Computed properties of LaPbPI2 (P-6m2)

This crystal was modelled from YPbPI2 (P-6m2; itself a randomly generated crystal) by replacing Y by La.

r2SCAN+rVV10: meta-GGA DFT (our DFT code), gave the structure
HSE06: hybrid DFT (VASP), at the r2SCAN+rVV10 geometry
rVV10: plane-wave DFT (Quantum ESPRESSO), relaxed for itself
LDA: plane-wave DFT (GPAW), at the r2SCAN+rVV10 geometry

Computing times, on virtual CPUs of a shared Intel Xeon (Granite Rapids) server
Method | k-points | One run
r2SCAN+rVV10 (our DFT code) | 10×10×3 | 98 s on 1 CPU
r2SCAN+rVV10 (VASP) | 10×10×3 | not given
rVV10 (Quantum ESPRESSO) | 10×10×3 | not given
LDA (GPAW) | 10×10×3 | not given
r2SCAN (our DFT code) | 10×10×3 | 37 s on 1 CPU
HSE06 (VASP) | 6×6×2 | not given
One run is the wall time to compute the 5-atom cell from scratch, at fixed geometry with those k-points, plus any analysis of its bands, orbitals and charges, which differs between methods.

A machine-learned potential finds that this structure, once disturbed, distorts and gains at least 276 meV per atom. Spin-orbit coupling is left out of the properties listed below, though the crystal holds I and Pb. The formation energy's elemental references include the I2 molecule and orthorhombic P. The density of states is a broadened average over interpolated bands, and can be 20% or more from the value at the Fermi level itself.

The crystal is hexagonal, P-6m2 (No. 187), with a = 4.701 Å, c = 11.986 Å. Its sites are P 1e (2/3, 1/3, 0); La 1a (0, 0, 0); I 2i (2/3, 1/3, 0.3350); Pb 1d (1/3, 2/3, 1/2).

Property | r2SCAN+rVV10 | HSE06 | rVV10 | LDA
Band gap (eV) | 0.14 | 0.51 | 0.00 | 0.00
Formation energy (eV/atom) | −0.748 | n/a | −0.690 | n/a
Volume per atom (Å³) | 45.88 | n/a | 45.25 | n/a
Density of states at E_F (states/eV per atom) | n/a | n/a | 0.23 | 0.26

The r2SCAN+rVV10 gap is so narrow that the bands may be crossed or inverted.